Relaxed structures from a DFT study of a recoiling Si atom in SiO2; α-quartz structure, bonded to 4 O, 180-atom cell at 0 K, towards that neighbour, 3° from pointing at a bonded neighbour, 109° from the c axis, on a line that passes 0.1 Å from the O atom 1.6 Å ahead

They can include metastable forms, forms that only their symmetry keeps from distorting, and reference structures, such as a clean host or a free molecule. Many lattices were held, and may come from another functional. Learned potentials proposed many of the starting structures, and made any amorphous part.

A supercell after a recoil (120 O and 60 Si atoms), relaxed in r2SCAN:
180
Lattice="2.4538 -12.7503 5.4025 12.269 4.2501 -5.4025 -4.9076 8.5002 10.8049" pbc="T T T"
O 12.835 0.466 -3.164
O 10.455 4.841 -2.973
O 8.642 2.992 -2.484
Si 11.888 -0.178 -2.018
Si 9.571 4.15 -1.823
O 6.258 1.17 -1.404
O 13.476 -3.298 -1.291
O 10.969 0.938 -1.304
O 8.591 5.211 -1.093
O 8.028 -0.672 -0.728
O 10.54 3.469 -0.721
O 5.528 3.52 -0.515
O 3.15 -0.417 -0.351
Si 8.543 -2.064 -0.074
Si 6.095 2.075 -0.081
Si 11.011 2.055 -0.112
Si 8.614 6.413 -0.006
Si 3.665 -2.048 0.076
O 2.625 2.128 0.355
O 12.443 -6.115 0.537
O 9.95 -1.767 0.647
O 10.075 6.683 0.579
O 5.072 -1.695 0.746
O 7.48 2.261 0.696
Si 3.481 0.902 0.918
O 5.032 1.271 0.876
O 7.493 -2.642 1.022
O 12.393 -2.622 1.013
O 9.994 -6.82 1.149
O 2.6 -2.577 1.136
O 10.003 1.584 1.065
O 7.649 5.984 1.239
Si 8.548 -6.572 1.819
Si 13.412 -6.492 1.802
Si 6.122 -2.357 1.814
Si 1.145 -2.337 1.826
Si 11.003 -2.327 1.757
Si 8.597 1.852 1.796
Si 6.194 6.267 1.841
O 2.986 0.336 2.296
O 5.462 -3.712 2.375
O 10.444 -3.7 2.386
O 8.23 8.969 2.41
O 8.089 -7.952 2.532
O 8.159 0.492 2.546
O 5.78 5.015 2.814
O 11.154 -1.224 2.928
O 8.702 3.059 2.864
O 6.14 7.511 2.874
O 6.238 -9.748 2.951
O 3.805 -5.664 2.977
O 8.575 -5.417 2.958
O 6.336 -1.324 3.024
O 1.263 -1.396 3.119
O 0.896 2.497 3.53
Si 9.656 4.195 3.508
Si 4.704 -4.469 3.593
Si 9.574 -4.312 3.594
Si -0.04 3.96 3.633
Si 7.192 8.524 3.56
Si 7.124 -8.604 3.652
Si 2.298 -0.254 3.688
Si 7.184 -0.121 3.678
O 8.696 5.352 4.128
O 6.15 1.014 4.197
Si 5.052 4.805 4.205
O 3.474 5.159 4.163
O 6.35 9.75 4.169
O 6.104 -7.53 4.271
O 8.722 -3.128 4.3
O 3.701 -3.527 4.415
O 3.57 -0.967 4.396
O 0.56 -5.101 4.507
O 3.191 -9.212 4.603
O 5.836 -4.985 4.622
O 10.512 -4.983 4.719
O 3.071 7.744 4.716
O 1.655 0.643 4.79
O 7.991 7.811 4.779
O 8.073 -0.662 4.921
O 5.543 3.493 4.884
Si 1.206 2.301 5.154
O 0.504 3.918 5.231
Si 3.519 -10.631 5.271
Si 1.145 -6.411 5.266
Si 3.427 6.32 5.308
Si 8.62 6.427 5.322
Si 6.14 -6.367 5.393
Si 3.798 -2.215 5.362
Si 6.077 2.059 5.422
Si 6.153 10.806 5.38
Si 8.677 -2.05 5.504
O 5.16 6.097 5.548
O 2.6 -6.157 5.917
O 0.214 -2.052 5.921
O 2.712 2.629 5.878
O 0.323 6.661 5.944
O 7.621 -6.276 6.034
O 5.279 -2.007 5.98
O 7.566 2.328 5.975
O 7.573 11.102 6.095
O 10.139 -1.77 6.151
O 2.55 -11.069 6.444
O 7.602 5.786 6.431
O 5.084 -6.674 6.547
O 10.017 1.57 6.477
O 0.293 1.731 6.476
O 5.121 10.177 6.454
O 2.733 -2.416 6.56
O 5.071 1.589 6.573
O 7.725 -2.628 6.681
O 2.752 5.963 6.693
Si 6.126 5.976 7.011
Si 1.227 -2.348 7.142
Si 8.561 1.793 7.131
Si -1.131 1.98 7.12
Si 3.546 1.951 7.06
Si 3.663 10.429 7.11
Si 3.577 -6.608 7.152
Si 6.214 -2.437 7.219
Si 11.23 -2.403 7.174
Si 1.194 6.149 7.188
O 3.007 0.547 7.661
O 5.578 4.663 7.728
O 3.183 8.98 7.665
O 3.233 -8.015 7.781
O 0.827 -3.761 7.824
O 5.675 -3.836 7.818
O 7.998 0.416 7.756
O -1.651 0.585 7.8
O 0.768 4.804 7.936
O 6.011 7.258 7.978
O 1.092 -9.553 8.265
O 3.605 -5.422 8.282
O 1.157 -1.209 8.299
O 8.61 2.885 8.32
O 3.645 2.995 8.321
O -1.191 3.1 8.33
O 1.213 7.321 8.314
O 6.17 -1.324 8.397
O -3.32 7.092 8.475
Si 4.608 -4.349 8.918
Si 2.129 -0.047 8.87
Si 4.609 4.119 8.935
Si 2.238 8.434 8.861
Si -0.144 -4.355 8.978
Si 7.054 -0.097 8.973
Si -0.255 4.21 9.017
O 1.399 -7.381 9.386
O 3.758 -3.139 9.546
O 1.232 1.126 9.532
O 3.756 5.352 9.536
O -1.102 -3.178 9.557
O 6.078 1.044 9.561
O -1.141 5.474 9.617
O 3.09 -0.647 10.05
O -1.76 -0.699 10.133
O 5.549 3.545 10.108
O 0.735 -4.946 10.196
O 8.022 -0.575 10.182
O 0.587 3.579 10.252
Si 1.336 -6.413 10.634
Si -1.24 -2.1 10.748
Si 3.653 -2.012 10.702
Si 1.178 2.158 10.768
Si 6.069 2.155 10.753
O 5.097 -1.754 11.386
O 2.624 2.383 11.445
O -2.221 2.465 11.411
O 0.176 -1.843 11.481
O 0.361 -6.924 11.858
O 2.666 -2.572 11.863
O 0.204 1.534 11.9
Si -1.242 1.817 12.54
Si 1.246 -2.335 12.576
O -1.871 0.424 13.051
O 0.78 -3.709 13.325
Si -2.741 -0.165 14.281
Si -0.246 -4.292 14.4
O -1.385 -3.291 14.906
